Relaxed structures: C2/c CaAl4O7(100) on Cmcm KCuO2(010)

1 cell of CaAl4O7(100) on 2 of KCuO2(010), with [001] along [001]; the film is strained by −0.6% and −2.9% in the plane and +1.5% along its normal. The learned potential PET-MAD placed the film on the substrate, for up to three pairs of terminations. DFT then relaxed up to 6 Å on each side of the interface, with the rest of the substrate held and the rest of the film rigid, and the same atoms of each slab alone.

The interface (24 Al, 6 Ca, 16 Cu, 16 K and 74 O atoms), relaxed in r2SCAN+rVV10:
136
Lattice="0 5.4063 0 -8.6021 0 0 0 0 56" pbc="T T F"
K -6.446 1.352 7.444
K -2.145 1.352 7.444
O -8.596 0.027 8.359
O -4.295 0.027 8.359
O -8.597 2.677 8.36
O -4.296 2.677 8.36
Cu -8.6 4.055 9.541
Cu -4.299 4.055 9.541
Cu -8.6 1.351 9.612
Cu -4.299 1.351 9.612
O -4.303 2.732 10.792
O -0.002 2.732 10.792
O -4.3 5.377 10.793
O 0.001 5.377 10.793
K -6.446 4.053 11.878
K -2.145 4.053 11.878
K -4.301 1.352 13.043
K 0 1.352 13.043
O -6.452 0.025 14.133
O -2.151 0.025 14.133
O -6.452 2.678 14.133
O -2.151 2.678 14.133
Cu -6.452 4.055 15.327
Cu -2.151 4.055 15.327
Cu -6.452 1.352 15.387
Cu -2.151 1.352 15.387
O -6.452 2.729 16.58
O -2.151 2.729 16.58
O -6.452 5.381 16.58
O -2.151 5.381 16.58
K -4.301 4.055 17.67
K 0 4.055 17.67
K -6.452 1.352 18.839
K -2.151 1.352 18.839
O -4.301 0.025 19.929
O 0 0.025 19.929
O -4.301 2.678 19.929
O 0 2.678 19.929
Cu -4.301 4.055 21.122
Cu 0 4.055 21.122
Cu -4.301 1.352 21.182
Cu 0 1.352 21.182
O -4.301 2.729 22.376
O 0 2.729 22.376
O -4.301 5.381 22.376
O 0 5.381 22.376
K -6.452 4.055 23.466
K -2.151 4.055 23.466
K -4.354 1.347 24.623
K -8.573 1.354 24.672
O -2.175 0.036 25.567
O -2.21 2.659 25.565
O -6.405 0.012 25.957
O -6.391 2.704 25.957
Cu -2.253 4.051 26.738
Cu -2.216 1.346 26.822
Cu -6.389 1.359 27.183
Cu -6.354 4.062 27.163
O -2.271 2.728 27.973
O -2.205 5.371 27.98
O -6.41 0.003 28.407
O -6.371 2.714 28.406
K -0.222 3.949 28.939
K -3.913 4.083 29.496
Ca -6.521 1.363 30.377
O -0.238 1.86 30.66
O -2.695 0.093 31.491
O -4.507 2.361 31.462
Al -1.171 0.779 31.73
O -5.421 5.163 31.66
Al -0.035 3.077 32.026
Al -4.106 0.821 32.174
O -6.981 2.797 32.189
Al -5.452 3.551 32.318
O -0.164 4.845 32.468
O -1.294 2.167 32.86
O -4.216 0.962 34.001
O -5.044 3.684 34.038
Al -8.311 4.973 34.298
Al -1.245 2.232 34.59
O -6.85 0.291 34.869
O -8.543 3.357 34.93
Al -4.243 2.46 35.004
Al -5.204 5.209 34.952
O -0.89 0.611 35.062
O -2.63 2.904 35.3
Ca -7.45 2.002 36.476
O -5.061 2.006 36.475
O -4.49 4.707 36.48
Ca -2.096 4.698 36.476
O -8.596 0.592 37.935
O -0.966 3.298 37.939
O -2.67 0.964 37.964
Al -4.284 1.524 37.965
O -6.882 3.669 37.967
Al -5.269 4.234 37.971
Al -1.221 1.686 38.546
Al -8.334 4.39 38.545
O -5.3 0.383 38.874
O -4.255 3.081 38.871
O -0.995 1.788 40.317
O -8.546 4.486 40.318
Al -5.514 0.485 40.646
Al -4.029 3.188 40.641
Al -8.58 0.636 41.216
O -6.969 1.206 41.221
Al -0.966 3.345 41.22
O -2.578 3.912 41.219
O -4.285 1.579 41.254
O -5.253 4.283 41.257
Ca -3.149 0.175 42.712
O -0.76 0.178 42.71
Ca -6.397 2.871 42.712
O -0.189 2.88 42.716
O -2.614 1.997 43.859
O -5.269 1.455 44.233
Al -1.031 2.512 44.184
O -4.364 4.219 44.182
Al -0.041 5.159 44.249
O -7.024 4.588 44.354
Al -4.001 2.591 44.638
Al -5.545 5.277 44.918
O -0.18 1.305 45.117
O -1.064 4.013 45.171
O -3.855 2.551 46.372
Al -8.31 1.482 46.811
O -6.684 2.063 46.838
O -5.158 5.263 46.804
Al -1.118 4.214 47.005
Al -5.082 1.637 47.276
O -8.397 5.29 47.424
Al -4.005 3.976 47.465
O -0.486 2.744 47.689
O -2.572 4.821 47.652
Ca -7.047 3.772 48.224
O -4.926 2.924 48.562

The slab of Cmcm KCuO2(010) alone (16 Cu, 16 K and 32 O atoms), relaxed in r2SCAN+rVV10:
64
Lattice="0 5.4063 0 -8.6021 0 0 0 0 35.84" pbc="T T F"
K -6.446 1.352 7.108
K -2.145 1.352 7.108
O -8.596 0.027 8.023
O -4.295 0.027 8.023
O -8.597 2.677 8.024
O -4.296 2.677 8.024
Cu -8.6 4.055 9.204
Cu -4.299 4.055 9.204
Cu -8.6 1.351 9.276
Cu -4.299 1.351 9.276
O -4.303 2.732 10.455
O -0.002 2.732 10.455
O -4.3 5.377 10.457
O 0.001 5.377 10.457
K -6.446 4.053 11.542
K -2.145 4.053 11.542
K -4.301 1.352 12.707
K 0 1.352 12.707
O -6.452 0.025 13.797
O -2.151 0.025 13.797
O -6.452 2.678 13.797
O -2.151 2.678 13.797
Cu -6.452 4.055 14.991
Cu -2.151 4.055 14.991
Cu -6.452 1.352 15.05
Cu -2.151 1.352 15.05
O -6.452 2.729 16.244
O -2.151 2.729 16.244
O -6.452 5.381 16.244
O -2.151 5.381 16.244
K -4.301 4.055 17.334
K 0 4.055 17.334
K -6.452 1.352 18.502
K -2.151 1.352 18.502
O -4.301 0.025 19.592
O 0 0.025 19.592
O -4.301 2.678 19.592
O 0 2.678 19.592
Cu -4.301 1.352 20.846
Cu 0 1.352 20.846
Cu -4.301 4.055 20.786
Cu 0 4.055 20.786
O -4.301 2.729 22.039
O 0 2.729 22.039
O -4.301 5.381 22.039
O 0 5.381 22.039
K -6.452 4.055 23.129
K -2.151 4.055 23.129
K -8.601 1.352 24.292
K -4.3 1.352 24.292
O -6.45 0.03 25.39
O -2.15 0.03 25.39
O -6.451 2.671 25.389
O -2.15 2.671 25.389
Cu -6.449 1.351 26.643
Cu -2.148 1.351 26.643
Cu -6.449 4.054 26.566
Cu -2.148 4.054 26.566
O -6.447 2.733 27.82
O -2.146 2.733 27.82
O -6.447 5.374 27.82
O -2.146 5.374 27.82
K -8.598 4.053 28.746
K -4.297 4.053 28.746

The strained slab of C2/c CaAl4O7(100) alone (24 Al, 6 Ca and 42 O atoms), relaxed in r2SCAN+rVV10:
72
Lattice="0 5.4063 0 -8.6021 0 0 0 0 32" pbc="T T F"
O -0.312 1.95 7.031
Ca -6.792 1.114 7.353
O -2.68 0.062 7.935
O -4.76 2.137 7.904
Al -1.242 0.896 8.125
O -5.457 4.996 8.162
Al -0.161 3.227 8.32
Al -4.133 0.667 8.587
O -7.161 2.811 8.754
Al -5.538 3.4 8.782
O -0.095 5.008 8.793
O -1.388 2.317 9.223
O -4.185 0.868 10.419
O -5.067 3.578 10.474
Al -8.3 5.007 10.678
Al -1.246 2.285 10.959
O -6.824 0.29 11.242
Al -5.203 5.127 11.348
O -0.883 0.656 11.409
Al -4.22 2.37 11.411
O -8.575 3.419 11.354
O -2.635 2.887 11.725
Ca -7.447 2.003 12.883
O -5.058 2.007 12.882
O -4.487 4.708 12.887
Ca -2.093 4.699 12.884
O -8.594 0.593 14.342
O -0.963 3.299 14.346
O -2.667 0.965 14.371
Al -4.281 1.525 14.373
O -6.879 3.67 14.375
Al -5.266 4.235 14.378
Al -1.218 1.687 14.954
Al -8.332 4.391 14.952
O -5.297 0.384 15.281
O -4.252 3.082 15.279
O -0.993 1.789 16.725
O -8.543 4.487 16.725
Al -4.026 3.189 17.048
Al -5.512 0.486 17.053
Al -8.577 0.637 17.623
O -6.966 1.207 17.628
Al -0.963 3.346 17.628
O -2.575 3.913 17.626
O -4.282 1.58 17.662
O -5.25 4.284 17.664
Ca -3.146 0.176 19.119
O -0.757 0.179 19.118
Ca -6.394 2.872 19.119
O -0.186 2.881 19.123
O -2.611 1.998 20.266
O -5.266 1.456 20.64
Al -1.028 2.513 20.592
O -4.361 4.22 20.589
Al -0.038 5.16 20.657
O -7.021 4.589 20.761
Al -3.998 2.592 21.045
Al -5.542 5.278 21.326
O -0.177 1.306 21.525
O -1.062 4.014 21.578
O -3.852 2.552 22.779
Al -8.307 1.483 23.218
O -6.681 2.064 23.246
O -5.155 5.264 23.212
Al -1.115 4.215 23.413
Al -5.079 1.638 23.684
O -8.394 5.291 23.832
Al -4.002 3.977 23.872
O -0.483 2.746 24.096
O -2.569 4.822 24.059
Ca -7.044 3.773 24.632
O -4.923 2.925 24.97
